Relaxed structures from a DFT study of acetylacetone (enol) adsorbed on hydroxylated anatase TiO2(001), with 4.7 terminal OH per nm²

They can include metastable forms and reference structures, such as a clean host or a free molecule. Learned potentials proposed many of the starting structures, and made any amorphous part.

A slab (C5H20O80Ti36), relaxed in r2SCAN+rVV10 with the first 63 atoms held:
141
Lattice="11.3252 0 0 0 11.3252 0 0 0 33" pbc="T T F"
H 8.209 0.358 5
H 1.219 0.565 5.51
H 5.074 3.08 5.616
O 7.602 0.597 5.709
H 11.316 2.146 5.725
O 0.296 0.587 5.818
O 3.492 0.589 5.821
H 3.692 1.567 5.768
H 7.426 2.144 5.76
O 11.254 3.138 5.788
O 4.137 3.077 5.883
O 7.269 3.125 5.881
O 0.017 5.879 6.621
O 3.733 5.895 6.627
O 7.56 5.909 6.598
O 11.28 9.149 6.622
O 3.805 9.166 6.598
O 7.571 9.197 6.658
Ti 11.31 4.165 7.205
Ti 3.755 10.856 7.22
Ti 7.536 10.867 7.233
Ti 3.772 4.221 7.28
Ti 7.527 4.213 7.252
Ti 11.322 10.812 7.269
Ti -0.001 7.499 7.414
Ti 3.772 7.538 7.405
Ti 7.549 7.511 7.417
O 9.453 11.131 7.65
O 5.666 11.151 7.643
O 1.909 3.917 7.657
O 9.411 4.004 7.693
O 5.644 4.198 7.778
O 5.663 7.532 7.775
O 9.434 7.519 7.785
O 1.884 7.566 7.78
O 1.871 10.9 7.752
O 3.765 3.738 9.233
O 7.541 3.722 9.218
O 11.323 3.737 9.187
O 7.551 11.246 9.197
O 11.315 11.25 9.237
O 3.781 11.277 9.204
O 3.774 7.502 9.328
O 7.546 7.479 9.333
O 11.324 7.494 9.337
Ti 1.874 3.714 9.639
Ti 9.431 3.734 9.633
Ti 5.655 11.305 9.639
Ti 9.438 11.298 9.65
Ti 5.659 3.75 9.663
Ti 1.887 7.501 9.727
Ti 5.658 7.518 9.728
Ti 9.437 7.51 9.728
Ti 1.89 11.271 9.658
O 1.877 1.839 10.058
O 5.665 1.846 10.059
O 9.434 1.844 10.06
O 1.883 5.615 10.093
O 5.657 5.631 10.125
O 9.435 5.617 10.103
O 1.894 9.389 10.119
O 5.66 9.404 10.093
O 9.427 9.398 10.096
O 5.647 11.281 11.602
O 9.457 11.295 11.642
O 1.926 3.724 11.651
O 5.667 3.721 11.694
O 9.389 3.725 11.667
O 1.856 7.509 11.683
O 5.661 7.524 11.698
O 9.438 7.508 11.692
O 1.853 11.295 11.666
Ti 5.638 9.408 12.035
Ti 9.45 9.414 12.041
Ti 5.659 1.823 12.07
Ti 1.9 1.869 12.088
Ti 9.436 1.867 12.088
Ti 1.891 5.605 12.086
Ti 5.669 5.589 12.113
Ti 9.43 5.596 12.117
Ti 1.824 9.413 12.065
O 3.741 9.42 12.44
O 7.539 9.421 12.431
O 3.775 1.809 12.509
O 7.553 1.791 12.494
O 0.002 1.882 12.505
O 11.323 5.544 12.502
O 3.794 5.659 12.509
O 11.298 9.386 12.495
O 7.536 5.644 12.564
O 5.674 1.441 13.966
O 1.914 5.859 13.995
O 1.848 9.397 14.027
O 9.423 9.408 14.002
O 5.64 9.461 13.989
O 9.412 1.762 14.079
O 1.915 1.873 14.083
O 5.638 5.736 14.124
O 9.445 5.783 14.065
Ti 3.725 9.43 14.341
Ti 7.516 9.402 14.333
Ti 3.798 1.443 14.5
Ti 7.554 1.398 14.457
Ti 0.04 1.561 14.469
Ti 0.025 5.958 14.475
Ti 7.554 6.036 14.548
Ti 3.783 6.07 14.479
Ti 11.262 9.382 14.48
O 0.085 11.217 14.895
O 0.054 7.649 14.998
O 3.789 7.755 15.084
O 7.537 7.754 15.112
O 3.703 11.083 15.126
O 7.591 11.057 15.123
O 4.156 2.508 15.893
O 7.145 2.517 15.872
O 3.463 4.977 15.945
H 6.176 2.573 16.015
H 3.912 3.478 15.975
O 0.223 4.997 15.962
O 7.625 5.071 16.028
O 11.245 2.482 16.082
H 0.076 4.015 16.104
H 7.547 4.082 16.066
H 2.521 4.947 16.183
O 10.552 9.58 16.573
H 10.61 2.13 16.721
H 9.347 6.985 16.832
H 10.165 11.055 16.781
O 9.595 0.437 17.245
C 9.798 8.972 17.405
H 10.947 7.18 17.519
C 9.914 7.505 17.61
H 7.166 1.126 17.976
C 8.766 11.097 18.017
C 8.849 9.723 18.137
H 9.493 7.211 18.57
C 7.774 0.609 18.724
H 8.178 9.215 18.812
H 8.284 1.381 19.302
H 7.137 0.016 19.375

A slab (C5H20O80Ti36), relaxed in r2SCAN+rVV10 with the first 63 atoms held:
141
Lattice="11.3252 0 0 0 11.3252 0 0 0 33" pbc="T T F"
H 8.209 0.358 5
H 1.219 0.565 5.51
H 5.074 3.08 5.616
O 7.602 0.597 5.709
H 11.316 2.146 5.725
O 0.296 0.587 5.818
O 3.492 0.589 5.821
H 3.692 1.567 5.768
H 7.426 2.144 5.76
O 11.254 3.138 5.788
O 4.137 3.077 5.883
O 7.269 3.125 5.881
O 0.017 5.879 6.621
O 3.733 5.895 6.627
O 7.56 5.909 6.598
O 11.28 9.149 6.622
O 3.805 9.166 6.598
O 7.571 9.197 6.658
Ti 11.31 4.165 7.205
Ti 3.755 10.856 7.22
Ti 7.536 10.867 7.233
Ti 3.772 4.221 7.28
Ti 7.527 4.213 7.252
Ti 11.322 10.812 7.269
Ti -0.001 7.499 7.414
Ti 3.772 7.538 7.405
Ti 7.549 7.511 7.417
O 9.453 11.131 7.65
O 5.666 11.151 7.643
O 1.909 3.917 7.657
O 9.411 4.004 7.693
O 5.644 4.198 7.778
O 5.663 7.532 7.775
O 9.434 7.519 7.785
O 1.884 7.566 7.78
O 1.871 10.9 7.752
O 3.765 3.738 9.233
O 7.541 3.722 9.218
O 11.323 3.737 9.187
O 7.551 11.246 9.197
O 11.315 11.25 9.237
O 3.781 11.277 9.204
O 3.774 7.502 9.328
O 7.546 7.479 9.333
O 11.324 7.494 9.337
Ti 1.874 3.714 9.639
Ti 9.431 3.734 9.633
Ti 5.655 11.305 9.639
Ti 9.438 11.298 9.65
Ti 5.659 3.75 9.663
Ti 1.887 7.501 9.727
Ti 5.658 7.518 9.728
Ti 9.437 7.51 9.728
Ti 1.89 11.271 9.658
O 1.877 1.839 10.058
O 5.665 1.846 10.059
O 9.434 1.844 10.06
O 1.883 5.615 10.093
O 5.657 5.631 10.125
O 9.435 5.617 10.103
O 1.894 9.389 10.119
O 5.66 9.404 10.093
O 9.427 9.398 10.096
O 5.655 11.285 11.606
O 9.449 11.294 11.639
O 1.885 3.724 11.67
O 5.664 3.724 11.692
O 9.424 3.727 11.676
O 1.89 7.51 11.673
O 5.667 7.519 11.7
O 9.426 7.509 11.687
O 1.879 11.291 11.658
Ti 1.89 9.412 12.04
Ti 5.667 9.41 12.033
Ti 9.433 9.415 12.031
Ti 5.655 1.829 12.079
Ti 1.886 1.862 12.105
Ti 9.437 1.867 12.094
Ti 1.881 5.61 12.096
Ti 5.668 5.588 12.123
Ti 9.429 5.601 12.124
O -0.001 9.375 12.429
O 3.777 9.416 12.436
O 7.551 9.419 12.436
O 3.768 1.837 12.525
O 7.551 1.819 12.502
O 11.319 1.84 12.536
O 3.779 5.628 12.531
O 11.321 5.594 12.537
O 7.538 5.62 12.574
O 5.667 1.442 13.977
O 1.893 5.993 14.001
O 1.886 9.392 13.994
O 9.44 9.409 13.984
O 5.666 9.461 13.987
O 1.891 1.707 14.079
O 9.414 1.704 14.077
O 5.632 5.767 14.122
O 9.448 5.85 14.069
Ti 0.002 9.38 14.34
Ti 3.781 9.418 14.352
Ti 7.556 9.408 14.361
Ti 0.003 1.443 14.514
Ti 3.79 1.409 14.506
Ti 7.547 1.401 14.469
Ti 0.007 6.052 14.51
Ti 3.772 6.084 14.485
Ti 7.552 6.049 14.559
O 3.808 7.764 15.119
O 7.531 7.763 15.127
O 11.309 7.754 15.136
O 0.002 11.084 15.052
O 7.588 11.067 15.127
O 3.72 11.049 15.16
O 4.053 2.47 15.908
O 7.199 2.527 15.883
O 0.21 4.979 15.911
O 3.421 4.955 15.909
H 3.849 3.449 15.973
O 7.627 5.074 16.021
O 11.284 2.419 16.052
H 0.056 4.003 16.061
H 7.569 4.082 16.071
H 2.478 4.935 16.148
H 6.263 2.519 16.154
H 10.986 1.88 16.837
H 9.13 7.359 17.042
H 2.07 0.212 17.127
O 9.016 9.868 17.514
H 9.357 10.817 17.529
O 10.564 0.531 17.77
C 10.05 9.106 17.81
H 10.647 7.057 17.926
C 9.744 7.659 17.892
C 11.297 9.648 18.033
C 0.191 11.052 17.975
C 1.584 0.256 18.108
H 0.798 8.985 18.246
H 1.573 1.295 18.433
H 9.15 7.473 18.791
H 2.181 10.976 18.79

A slab (C5H20O80Ti36), relaxed in r2SCAN+rVV10 with the first 63 atoms held:
141
Lattice="11.3252 0 0 0 11.3252 0 0 0 33" pbc="T T F"
H 8.209 0.358 5
H 1.219 0.565 5.51
H 5.074 3.08 5.616
O 7.602 0.597 5.709
H 11.316 2.146 5.725
O 0.296 0.587 5.818
O 3.492 0.589 5.821
H 3.692 1.567 5.768
H 7.426 2.144 5.76
O 11.254 3.138 5.788
O 4.137 3.077 5.883
O 7.269 3.125 5.881
O 0.017 5.879 6.621
O 3.733 5.895 6.627
O 7.56 5.909 6.598
O 11.28 9.149 6.622
O 3.805 9.166 6.598
O 7.571 9.197 6.658
Ti 11.31 4.165 7.205
Ti 3.755 10.856 7.22
Ti 7.536 10.867 7.233
Ti 3.772 4.221 7.28
Ti 7.527 4.213 7.252
Ti 11.322 10.812 7.269
Ti -0.001 7.499 7.414
Ti 3.772 7.538 7.405
Ti 7.549 7.511 7.417
O 9.453 11.131 7.65
O 5.666 11.151 7.643
O 1.909 3.917 7.657
O 9.411 4.004 7.693
O 5.644 4.198 7.778
O 5.663 7.532 7.775
O 9.434 7.519 7.785
O 1.884 7.566 7.78
O 1.871 10.9 7.752
O 3.765 3.738 9.233
O 7.541 3.722 9.218
O 11.323 3.737 9.187
O 7.551 11.246 9.197
O 11.315 11.25 9.237
O 3.781 11.277 9.204
O 3.774 7.502 9.328
O 7.546 7.479 9.333
O 11.324 7.494 9.337
Ti 1.874 3.714 9.639
Ti 9.431 3.734 9.633
Ti 5.655 11.305 9.639
Ti 9.438 11.298 9.65
Ti 5.659 3.75 9.663
Ti 1.887 7.501 9.727
Ti 5.658 7.518 9.728
Ti 9.437 7.51 9.728
Ti 1.89 11.271 9.658
O 1.877 1.839 10.058
O 5.665 1.846 10.059
O 9.434 1.844 10.06
O 1.883 5.615 10.093
O 5.657 5.631 10.125
O 9.435 5.617 10.103
O 1.894 9.389 10.119
O 5.66 9.404 10.093
O 9.427 9.398 10.096
O 5.643 11.281 11.605
O 9.471 11.296 11.646
O 1.906 3.723 11.663
O 5.67 3.721 11.694
O 9.367 3.727 11.656
O 1.875 7.511 11.671
O 5.659 7.522 11.699
O 9.454 7.507 11.696
O 1.864 11.291 11.663
Ti 5.676 9.409 12.035
Ti 5.646 1.824 12.075
Ti 1.878 1.862 12.1
Ti 9.413 1.874 12.076
Ti 1.876 5.609 12.083
Ti 5.669 5.588 12.115
Ti 9.412 5.596 12.113
Ti 1.864 9.412 12.052
Ti 9.489 9.415 12.056
O 3.773 9.413 12.445
O 7.572 9.417 12.428
O 3.76 1.821 12.517
O 7.538 1.771 12.492
O 11.3 1.883 12.502
O 11.312 5.543 12.501
O 3.78 5.635 12.515
O 0.019 9.375 12.5
O 7.526 5.658 12.559
O 5.654 1.463 13.978
O 1.888 5.997 13.975
O 1.891 9.378 14.023
O 9.463 9.408 14.007
O 5.679 9.469 13.988
O 1.88 1.755 14.073
O 9.383 1.871 14.082
O 5.627 5.739 14.122
O 9.428 5.715 14.065
Ti 3.802 9.416 14.343
Ti 7.59 9.408 14.334
Ti 3.768 1.419 14.495
Ti 7.533 1.42 14.472
Ti 11.273 1.551 14.465
Ti 11.312 5.97 14.463
Ti 3.771 6.074 14.456
Ti 0.049 9.372 14.484
Ti 7.549 6.035 14.565
O 11.216 11.208 14.89
O 11.2 7.651 15.028
O 3.82 7.754 15.109
O 7.544 7.757 15.099
O 3.724 11.061 15.142
O 7.619 11.079 15.108
O 4.061 2.474 15.917
O 7.132 2.525 15.892
O 3.361 4.945 15.875
O 0.295 4.964 15.906
H 3.839 3.451 15.96
H 2.396 4.879 16.014
O 7.582 5.076 16.042
O 11.323 2.463 16.089
H 6.176 2.551 16.084
H 0.123 3.985 16.061
H 7.522 4.086 16.089
O 0.762 9.598 16.588
H 0.573 2.064 16.757
H 2.033 7.086 16.775
H 1.095 11.06 16.804
O 1.631 0.472 17.273
C 1.527 9.015 17.428
H 0.453 7.177 17.527
C 1.476 7.541 17.597
H 4.006 1.27 18.032
C 2.471 11.17 18.063
C 2.432 9.794 18.184
H 1.941 7.233 18.531
C 3.423 0.721 18.777
H 3.11 9.307 18.869
H 4.081 0.154 19.429
H 2.875 1.466 19.359

A slab (C5H20O80Ti36), relaxed in r2SCAN+rVV10 with the first 63 atoms held:
141
Lattice="11.3252 0 0 0 11.3252 0 0 0 33" pbc="T T F"
H 8.209 0.358 5
H 1.219 0.565 5.51
H 5.074 3.08 5.616
O 7.602 0.597 5.709
H 11.316 2.146 5.725
O 0.296 0.587 5.818
O 3.492 0.589 5.821
H 3.692 1.567 5.768
H 7.426 2.144 5.76
O 11.254 3.138 5.788
O 4.137 3.077 5.883
O 7.269 3.125 5.881
O 0.017 5.879 6.621
O 3.733 5.895 6.627
O 7.56 5.909 6.598
O 11.28 9.149 6.622
O 3.805 9.166 6.598
O 7.571 9.197 6.658
Ti 11.31 4.165 7.205
Ti 3.755 10.856 7.22
Ti 7.536 10.867 7.233
Ti 3.772 4.221 7.28
Ti 7.527 4.213 7.252
Ti 11.322 10.812 7.269
Ti -0.001 7.499 7.414
Ti 3.772 7.538 7.405
Ti 7.549 7.511 7.417
O 9.453 11.131 7.65
O 5.666 11.151 7.643
O 1.909 3.917 7.657
O 9.411 4.004 7.693
O 5.644 4.198 7.778
O 5.663 7.532 7.775
O 9.434 7.519 7.785
O 1.884 7.566 7.78
O 1.871 10.9 7.752
O 3.765 3.738 9.233
O 7.541 3.722 9.218
O 11.323 3.737 9.187
O 7.551 11.246 9.197
O 11.315 11.25 9.237
O 3.781 11.277 9.204
O 3.774 7.502 9.328
O 7.546 7.479 9.333
O 11.324 7.494 9.337
Ti 1.874 3.714 9.639
Ti 9.431 3.734 9.633
Ti 5.655 11.305 9.639
Ti 9.438 11.298 9.65
Ti 5.659 3.75 9.663
Ti 1.887 7.501 9.727
Ti 5.658 7.518 9.728
Ti 9.437 7.51 9.728
Ti 1.89 11.271 9.658
O 1.877 1.839 10.058
O 5.665 1.846 10.059
O 9.434 1.844 10.06
O 1.883 5.615 10.093
O 5.657 5.631 10.125
O 9.435 5.617 10.103
O 1.894 9.389 10.119
O 5.66 9.404 10.093
O 9.427 9.398 10.096
O 5.662 11.295 11.631
O 9.417 11.283 11.621
O 1.888 3.723 11.671
O 5.646 3.728 11.688
O 9.435 3.724 11.68
O 1.873 7.514 11.67
O 5.652 7.517 11.694
O 9.441 7.505 11.692
O 1.888 11.292 11.655
Ti 1.875 9.415 12.041
Ti 5.65 9.418 12.029
Ti 9.431 9.407 12.03
Ti 9.425 1.847 12.078
Ti 1.893 1.862 12.1
Ti 5.656 1.852 12.103
Ti 1.881 5.614 12.094
Ti 5.657 5.599 12.122
Ti 9.44 5.588 12.128
O 3.764 9.412 12.431
O 7.543 9.378 12.424
O 11.314 9.408 12.442
O 0.002 1.809 12.507
O 7.543 1.844 12.505
O 0 5.593 12.543
O 3.772 5.624 12.529
O 3.766 1.816 12.552
O 7.541 5.61 12.575
O 9.433 1.538 13.996
O 1.895 6.047 13.991
O 1.877 9.405 13.997
O 5.655 9.432 13.977
O 9.423 9.438 13.988
O 1.862 1.734 14.094
O 5.679 1.652 14.056
O 5.625 5.798 14.106
O 9.455 5.817 14.085
Ti 3.763 9.43 14.349
Ti 7.536 9.368 14.334
Ti 11.309 9.418 14.363
Ti 0.002 1.427 14.467
Ti 3.78 1.448 14.547
Ti 7.554 1.393 14.488
Ti 7.549 6.008 14.546
Ti 0.018 6.091 14.515
Ti 3.767 6.109 14.491
O 7.537 7.731 15.11
O 3.807 7.787 15.136
O 0.018 11.088 15.11
O 3.767 11.068 15.141
O 7.519 11.055 15.081
O 11.285 7.785 15.151
O 10.998 2.568 15.891
O 3.416 4.999 15.916
O 0.287 5.056 15.937
O 7.761 2.379 16.022
O 3.854 2.453 15.989
H 0.095 4.075 15.989
O 7.558 4.975 15.972
H 10.062 2.594 16.148
H 3.783 3.444 16.05
H 7.598 3.991 16.103
H 2.475 5.006 16.172
H 7.846 1.801 16.836
H 9.709 7.398 17.048
H 5.602 0.924 17.319
O 9.753 9.898 17.577
H 9.384 10.838 17.603
O 8.163 0.514 17.816
C 8.731 9.106 17.824
H 8.178 7.041 17.887
C 9.067 7.666 17.888
C 7.462 9.615 18.011
C 7.216 11.012 17.972
C 5.824 0.212 18.118
H 5.076 10.748 18.111
H 6.644 8.93 18.175
H 9.642 7.479 18.799
H 5.753 0.766 19.058
